Relaxed point defects in GaS (P63/mmc)

Each is one defect in a periodic cell, named by the atoms that it adds and removes. Nearby atoms may have rearranged, and its site needn't be the most stable one. Unless it was free, the lattice is the bulk crystal's, which may come from another functional.

One interstitial Mn atom (Ga28MnS28, charge +3, atomic moments summing to 3.9 μB), relaxed in r2SCAN+rVV10:
57
Lattice="7.162 6.2024 0 -1.7905 9.3037 0 0 0 15.5072" pbc="T T T"
S 1.749 5.185 1.534
S 3.518 8.288 1.525
S 1.78 11.408 1.496
S 5.341 11.365 1.5
S -0.026 2.012 1.62
S 5.397 5.232 1.628
S -0.104 8.33 1.632
Ga 1.812 3.122 2.624
Ga -0.062 6.165 2.618
Ga 3.502 6.248 2.621
Ga 5.294 9.321 2.61
Ga 1.772 9.383 2.617
Ga 3.572 12.38 2.621
Ga 7.107 6.228 2.918
Ga 1.762 3.097 5.072
Ga -0.043 6.223 5.071
Ga 3.562 6.205 5.079
Ga 1.743 9.328 5.073
Ga 5.354 9.316 5.064
Ga 3.553 12.419 5.068
Ga 7.128 6.222 5.312
S 1.761 5.18 6.087
S 3.556 8.288 6.082
S 1.771 11.386 6.125
S 5.344 11.38 6.112
S -0.025 2.135 6.198
S 5.306 5.15 6.197
S 0.015 8.256 6.186
S 5.361 7.249 9.315
S 0.07 10.355 9.304
S 5.4 13.371 9.302
S 0.031 4.126 9.387
S 3.604 4.12 9.376
S 1.819 7.219 9.418
S 3.615 10.327 9.413
Ga -1.752 9.283 10.189
Ga 1.822 3.087 10.432
Ga 0.021 6.19 10.435
Ga 3.631 6.178 10.427
Ga 1.815 9.301 10.422
Ga 5.419 9.283 10.428
Ga 3.613 12.409 10.429
Ga -1.734 9.277 12.584
Ga 1.804 3.126 12.88
Ga 3.604 6.122 12.884
Ga 0.081 6.186 12.891
Ga 1.873 9.259 12.881
Ga 5.438 9.341 12.883
Ga 3.563 12.384 12.877
S 5.479 7.176 13.87
S -0.024 10.274 13.873
S 5.401 13.494 13.882
S 0.035 4.141 14
S 3.595 4.097 14.007
S 1.858 7.218 13.975
S 3.627 10.321 13.966
Mn -1.79 9.303 15.504

One interstitial Mn atom (Ga28MnS28, charge +1, atomic moments summing to 3.9 μB), relaxed in r2SCAN+rVV10:
57
Lattice="7.162 6.2024 0 -1.7905 9.3037 0 0 0 15.5072" pbc="T T T"
S 3.582 8.269 1.55
S 1.826 11.39 1.548
S 5.395 11.355 1.545
S 0.03 2.003 1.649
S 1.801 5.178 1.555
S 5.461 5.208 1.622
S -0.056 8.309 1.607
Ga -0.001 6.183 2.646
Ga 3.571 6.22 2.649
Ga 1.807 9.328 2.638
Ga 5.347 9.303 2.644
Ga 3.627 12.382 2.649
Ga 1.85 3.123 2.653
Ga -1.774 9.294 2.891
Ga 1.804 3.109 5.094
Ga 0.015 6.208 5.087
Ga 3.598 6.213 5.096
Ga 1.806 9.312 5.085
Ga 5.38 9.307 5.087
Ga 3.592 12.42 5.091
Ga -1.779 9.305 5.285
S 5.387 11.378 6.143
S 0.014 2.113 6.204
S 1.81 5.177 6.152
S 5.355 5.156 6.22
S 0.055 8.254 6.204
S 3.6 8.281 6.159
S 1.808 11.379 6.151
S 1.775 7.224 9.343
S 5.32 7.253 9.299
S 3.566 10.33 9.349
S 0.022 10.35 9.281
S 5.362 13.393 9.298
S -0.012 4.127 9.361
S 3.569 4.127 9.351
Ga 7.154 6.202 10.215
Ga 1.784 3.086 10.41
Ga -0.005 6.199 10.415
Ga 3.568 6.194 10.418
Ga 1.778 9.293 10.406
Ga 5.359 9.298 10.416
Ga 3.573 12.397 10.408
Ga 7.149 6.211 12.608
Ga 1.805 9.287 12.85
Ga 3.525 12.383 12.847
Ga 1.749 3.125 12.85
Ga 0.028 6.203 12.856
Ga 3.567 6.179 12.862
Ga 5.376 9.323 12.855
S 1.793 7.238 13.95
S 5.432 7.195 13.892
S -0.086 10.298 13.876
S 3.574 10.328 13.945
S 5.344 13.503 13.85
S 3.549 4.117 13.952
S -0.02 4.151 13.955
Mn -1.788 9.303 15.502

One interstitial Mn atom (Ga28MnS28, charge -1), relaxed in r2SCAN+rVV10:
57
Lattice="7.162 6.2024 0 -1.7905 9.3037 0 0 0 15.5072" pbc="T T T"
S 1.78 11.374 1.316
S -0.043 2.094 1.598
S 1.763 5.163 1.574
S 5.392 5.18 1.568
S 3.557 8.232 1.583
S -0.004 8.261 1.577
S 5.366 11.38 1.563
Ga 1.838 3.043 2.589
Ga 1.781 9.386 2.585
Ga 3.501 12.379 2.585
Ga 0.02 0.025 2.661
Ga 3.573 6.14 2.66
Ga -0.02 6.198 2.652
Ga 5.29 9.327 2.664
Mn 1.79 11.372 3.87
Ga 0.023 0.025 5.086
Ga 3.576 6.141 5.088
Ga -0.019 6.201 5.091
Ga 5.292 9.327 5.085
Ga 1.84 3.046 5.153
Ga 1.786 9.387 5.158
Ga 3.502 12.378 5.159
S -0.04 2.095 6.145
S 1.764 5.165 6.169
S 5.395 5.179 6.177
S 3.557 8.234 6.166
S -0.001 8.262 6.168
S 5.368 11.382 6.182
S 1.781 11.375 6.427
S 0.004 4.133 9.339
S 3.585 4.138 9.35
S 1.792 7.238 9.341
S 5.375 7.233 9.331
S -0.002 10.334 9.346
S 3.589 10.333 9.345
S 5.375 13.436 9.338
Ga 1.796 3.101 10.411
Ga 0.008 6.201 10.41
Ga 3.589 6.21 10.411
Ga -1.79 9.299 10.411
Ga 1.798 9.305 10.411
Ga 5.385 9.294 10.41
Ga 3.593 12.402 10.411
Ga 1.796 3.101 12.845
Ga 0.008 6.2 12.846
Ga 3.589 6.211 12.845
Ga -1.79 9.3 12.845
Ga 1.798 9.306 12.845
Ga 5.385 9.294 12.845
Ga 3.592 12.403 12.845
S 0.004 4.133 13.917
S 3.584 4.138 13.906
S 1.792 7.238 13.916
S 5.374 7.233 13.924
S -0.002 10.334 13.909
S 3.589 10.333 13.91
S 5.375 13.436 13.917

One interstitial Mn atom (Ga28MnS28, atomic moments summing to 4.3 μB), relaxed in r2SCAN+rVV10:
57
Lattice="7.162 6.2024 0 -1.7905 9.3037 0 0 0 15.5072" pbc="T T T"
S 1.77 5.156 1.548
S 3.56 8.234 1.546
S 5.373 11.33 1.528
S 1.802 11.36 1.538
S 0.012 1.972 1.608
S 5.428 5.168 1.648
S -0.087 8.298 1.578
Ga 1.824 3.087 2.63
Ga -0.03 6.172 2.622
Ga 1.797 9.294 2.634
Ga 5.319 9.276 2.636
Ga 3.544 6.178 2.651
Ga 3.596 12.312 2.66
Ga 5.366 15.487 2.874
Ga 1.784 3.114 5.071
Ga -0.013 6.225 5.067
Ga 3.579 6.229 5.089
Ga 1.807 9.322 5.075
Ga 5.332 9.333 5.075
Ga 3.57 12.42 5.089
Ga 7.152 6.219 5.269
S 1.786 5.187 6.13
S -0.012 2.133 6.183
S 5.333 5.171 6.217
S 0.036 8.273 6.192
S 3.579 8.288 6.18
S 1.781 11.39 6.15
S 5.37 11.401 6.156
S 0.006 4.105 9.344
S 1.797 7.218 9.32
S 5.339 7.232 9.31
S 0.042 10.335 9.286
S 5.387 13.373 9.319
S 3.593 4.117 9.35
S 3.59 10.32 9.37
Ga -1.776 9.287 10.234
Ga 1.804 3.086 10.414
Ga 0.044 6.172 10.426
Ga 3.568 6.184 10.426
Ga 1.798 9.277 10.412
Ga 5.389 9.281 10.433
Ga 3.59 12.392 10.429
Ga 0.009 0.02 12.628
Ga 1.779 3.195 12.842
Ga 1.831 9.329 12.849
Ga 0.056 6.232 12.864
Ga 3.578 6.213 12.867
Ga 5.405 9.333 12.879
Ga 3.553 12.419 12.87
S 5.462 7.209 13.924
S -0.052 10.339 13.852
S 5.363 13.534 13.893
S 3.574 4.146 13.96
S 0.001 4.178 13.972
S 1.815 7.273 13.954
S 3.605 10.35 13.952
Mn -1.788 9.304 15.503

One interstitial Mn atom (Ga28MnS28, charge +2, atomic moments summing to 4.6 μB), relaxed in r2SCAN+rVV10:
57
Lattice="7.162 6.2024 0 -1.7905 9.3037 0 0 0 15.5072" pbc="T T T"
S 3.525 8.301 1.546
S 1.78 11.418 1.547
S 5.348 11.382 1.544
S -0.022 2.026 1.648
S 1.762 5.197 1.558
S 5.401 5.238 1.66
S -0.086 8.33 1.673
Ga 1.809 3.147 2.664
Ga -0.044 6.17 2.669
Ga 3.503 6.27 2.67
Ga 5.287 9.328 2.653
Ga 1.785 9.383 2.666
Ga 3.576 12.394 2.664
Ga 7.123 6.238 2.933
Ga 1.755 3.132 5.107
Ga -0.037 6.232 5.111
Ga 3.547 6.239 5.114
Ga 1.753 9.339 5.111
Ga 5.337 9.328 5.101
Ga 3.552 12.444 5.108
Ga 7.129 6.236 5.33
S -0.03 2.148 6.226
S 1.761 5.2 6.159
S 5.303 5.179 6.228
S 0.011 8.275 6.224
S 3.552 8.308 6.163
S 1.764 11.407 6.157
S 5.339 11.396 6.156
S 0.037 4.11 9.344
S 3.612 4.099 9.342
S 1.823 7.198 9.338
S 5.365 7.23 9.276
S 0.073 10.328 9.271
S 3.616 10.306 9.341
S 5.406 13.36 9.275
Ga -1.753 9.271 10.172
Ga 1.825 3.063 10.392
Ga 0.037 6.177 10.401
Ga 3.622 6.167 10.389
Ga 1.828 9.268 10.384
Ga 5.413 9.274 10.389
Ga 3.621 12.374 10.393
Ga -1.747 9.267 12.568
Ga 1.799 3.111 12.837
Ga 3.59 6.123 12.835
Ga 0.088 6.177 12.848
Ga 1.872 9.236 12.83
Ga 5.418 9.336 12.832
Ga 3.567 12.361 12.837
S 5.461 7.176 13.828
S -0.025 10.267 13.842
S 3.612 10.311 13.943
S 5.398 13.479 13.855
S 0.027 4.124 13.957
S 3.595 4.088 13.953
S 1.85 7.206 13.954
Mn -1.789 9.303 15.504
